Relaxed surfaces of ScBiO4 (P2/c)

Miller indices refer to the conventional cell with roughly a = 4.9 Å, b = 5.8 Å, c = 5.3 Å, beta = 89.5°. A slab's termination, or an adsorbate's site, needn't be the most stable one. Unless it was free, the lattice is the bulk crystal's, which may come from another functional.

A (11-1) slab (6 Bi, 24 O and 6 Sc atoms), relaxed in r2SCAN:
36
Lattice="7.155 0 0 -3.2771 6.8545 0 0 0 24.7243" pbc="T T F"
O 0.361 2.834 6.765
O -0.556 1.81 7.186
O -1.916 6.447 7.339
Bi 5.037 3.556 7.562
O 1.153 6.208 7.682
Sc 3.25 6.72 7.839
O 3.14 4.653 7.888
Sc 1.218 4.044 8.261
Bi 2.858 0.462 8.387
O -0.747 4.285 8.931
O 4.277 1.929 9.005
O 1.507 2.053 9.029
O 6.686 0.078 9.853
O 1.355 4.599 10.314
O -0.861 6.713 10.317
Bi 0.959 1.382 10.927
O 4.477 4.227 10.932
Sc -0.64 4.704 10.969
Sc 4.508 2.152 11.254
O -0.609 2.63 11.291
Bi 2.91 5.475 11.296
O 4.73 0.143 11.906
O 2.514 2.257 11.909
O -2.818 6.778 12.37
O 2.361 4.803 13.194
O -0.408 4.927 13.217
O 4.616 2.571 13.291
Bi 1.01 6.394 13.836
Sc 2.65 2.812 13.961
O 0.728 2.202 14.335
Sc 0.618 0.135 14.385
O 2.715 0.648 14.541
Bi -1.168 3.3 14.661
O 5.784 0.408 14.884
O 4.423 5.047 15.036
O 3.509 4.021 15.459

A (11-1) slab with H added as an adsorbate (6 Bi, 1 H, 24 O and 6 Sc atoms, net moment 1 μB), relaxed in r2SCAN with the first 11 atoms held:
37
Lattice="7.155 0 0 -3.2771 6.8545 0 0 0 24.7243" pbc="T T F"
O 0.361 2.834 6.765
O -0.556 1.81 7.186
O -1.916 6.447 7.339
Bi 5.037 3.556 7.562
O 1.153 6.208 7.682
Sc 3.25 6.72 7.839
O 3.14 4.653 7.888
Sc 1.218 4.044 8.261
Bi 2.858 0.462 8.387
O -0.747 4.285 8.931
O 1.507 2.053 9.029
O 4.285 1.906 9.026
O 6.682 0.056 9.861
O 1.348 4.583 10.341
O -0.834 6.728 10.319
Bi 0.951 1.385 10.919
O 4.456 4.173 10.941
Sc -0.671 4.716 10.956
Sc 4.504 2.085 11.269
O -0.629 2.622 11.287
Bi 2.907 5.454 11.333
O 2.521 2.218 11.936
O 4.788 0.114 12.034
O -2.778 6.761 12.339
O -0.51 5.013 13.127
O 2.591 4.783 13.262
O 4.637 2.504 13.412
O 0.511 2.288 13.964
Sc 2.617 2.826 13.991
Bi 1.041 6.374 14.027
Sc 0.765 0.366 14.28
Bi -1.081 3.482 14.495
O 2.612 0.819 14.642
O 6.502 0.054 15.604
O 2.043 3.863 15.815
O 3.348 3.647 15.876
H 3.055 6.374 16.382

A (11-1) slab with H added as an adsorbate (6 Bi, 1 H, 24 O and 6 Sc atoms, net moment 1 μB), relaxed in r2SCAN with the first 11 atoms held:
37
Lattice="7.155 0 0 -3.2771 6.8545 0 0 0 24.7243" pbc="T T F"
O 0.361 2.834 6.765
O -0.556 1.81 7.186
O -1.916 6.447 7.339
Bi 5.037 3.556 7.562
O 1.153 6.208 7.682
Sc 3.25 6.72 7.839
O 3.14 4.653 7.888
Sc 1.218 4.044 8.261
Bi 2.858 0.462 8.387
O -0.747 4.285 8.931
O 1.507 2.053 9.029
O 4.28 1.904 9.023
O 6.701 0.054 9.84
O -0.73 6.793 10.347
O 1.314 4.558 10.36
Bi 0.947 1.362 10.898
O 4.429 4.097 10.897
Sc -0.718 4.773 11.006
Sc 4.403 1.996 11.304
Bi 2.912 5.415 11.314
O -0.634 2.587 11.466
O 4.877 0.057 12.044
O 2.411 2.303 12
O -2.657 6.68 12.225
O -0.7 4.924 13.099
O 2.788 4.797 13.306
O 4.583 2.317 13.414
Bi -0.604 2.892 13.916
Sc 2.758 2.735 14.072
Sc -2.175 6.293 14.172
Bi 1.455 6.382 14.188
O 2.339 0.856 14.572
O 6.578 0.388 14.748
O 1.344 3.798 15.308
O -1.903 4.278 15.406
O 4.014 3.903 15.676
H 1.364 3.663 16.259

A (11-1) slab with H added as an adsorbate (6 Bi, 1 H, 24 O and 6 Sc atoms, net moment 1 μB), relaxed in r2SCAN with the first 11 atoms held:
37
Lattice="7.155 0 0 -3.2771 6.8545 0 0 0 24.7243" pbc="T T F"
O 0.361 2.834 6.765
O -0.556 1.81 7.186
O -1.916 6.447 7.339
Bi 5.037 3.556 7.562
O 1.153 6.208 7.682
Sc 3.25 6.72 7.839
O 3.14 4.653 7.888
Sc 1.218 4.044 8.261
Bi 2.858 0.462 8.387
O -0.747 4.285 8.931
O 1.507 2.053 9.029
O 4.284 1.919 9.001
O 6.686 0.057 9.862
O 1.357 4.627 10.326
O -0.85 6.729 10.329
Bi 0.926 1.362 10.918
O 4.442 4.242 10.867
Sc -0.651 4.702 10.956
Sc 4.467 2.166 11.23
O -0.641 2.617 11.287
Bi 2.902 5.476 11.356
O 4.753 0.169 11.933
O 2.438 2.315 11.896
O -2.832 6.78 12.408
O -0.312 4.887 13.078
O 4.525 2.714 13.215
O 2.473 4.852 13.345
Bi 0.928 6.393 13.83
Sc 2.557 2.781 13.975
O 2.616 0.736 14.295
Sc 0.562 0.117 14.46
O 0.609 2.278 14.611
Bi -1.37 3.471 14.665
O 5.667 0.327 14.961
O -2.017 5.359 15.322
O 3.72 3.09 15.7
H 3.666 3.924 16.186

A (11-1) slab with H added as an adsorbate (6 Bi, 1 H, 24 O and 6 Sc atoms, net moment 1 μB), relaxed in r2SCAN with the first 11 atoms held:
37
Lattice="7.155 0 0 -3.2771 6.8545 0 0 0 24.7243" pbc="T T F"
O 0.361 2.834 6.765
O -0.556 1.81 7.186
O -1.916 6.447 7.339
Bi 5.037 3.556 7.562
O 1.153 6.208 7.682
Sc 3.25 6.72 7.839
O 3.14 4.653 7.888
Sc 1.218 4.044 8.261
Bi 2.858 0.462 8.387
O -0.747 4.285 8.931
O 1.507 2.053 9.029
O 4.294 1.922 9.012
O 6.693 0.059 9.848
O -0.788 6.759 10.321
O 1.343 4.561 10.371
Bi 0.975 1.411 10.938
O 4.461 4.144 10.923
Sc -0.696 4.724 10.972
Sc 4.521 2.054 11.131
O -0.632 2.619 11.327
Bi 2.909 5.457 11.348
O 2.586 2.266 11.935
O 4.809 0.145 11.99
O -2.747 6.781 12.27
O -0.67 5.083 13.097
O 2.928 4.834 13.312
H -0.221 4.287 13.495
O 4.663 2.087 13.976
Sc 2.592 2.774 13.983
Bi 1.077 6.688 14.08
Sc -2.382 6.184 14.164
O 0.64 3.116 14.31
O 2.33 0.722 14.466
O 6.564 0.337 15.05
Bi -0.905 2.347 15.417
O 4.53 4.599 15.664
O 3.5 3.783 15.792

A (11-1) slab (6 Bi, 24 O and 6 Sc atoms), relaxed in r2SCAN with the first 11 atoms held:
36
Lattice="7.155 0 0 -3.2771 6.8545 0 0 0 24.7243" pbc="T T F"
O 0.361 2.834 6.765
O -0.556 1.81 7.186
O -1.916 6.447 7.339
Bi 5.037 3.556 7.562
O 1.153 6.208 7.682
Sc 3.25 6.72 7.839
O 3.14 4.653 7.888
Sc 1.218 4.044 8.261
Bi 2.858 0.462 8.387
O -0.747 4.285 8.931
O 1.507 2.053 9.029
O 4.276 1.93 8.996
O 6.663 0.09 9.859
O -0.739 6.79 10.329
O 1.325 4.558 10.352
Bi 0.956 1.392 10.92
O 4.462 4.123 10.888
Sc -0.704 4.778 10.974
Sc 4.405 2.027 11.254
Bi 2.909 5.423 11.334
O -0.595 2.599 11.605
O 2.456 2.33 11.95
O 4.767 0.041 12.019
O -2.626 6.657 12.19
O -0.564 4.974 13.084
O 4.542 2.373 13.303
O 2.885 4.908 13.341
Sc 2.721 2.799 14.11
Bi -0.808 2.957 14.069
Bi 1.015 6.319 14.051
Sc -2.445 6.35 14.177
O 2.407 0.689 14.395
O 6.57 0.896 14.551
O 0.958 3.479 14.852
O 5.056 4.331 15.235
O 3.84 3.706 15.591
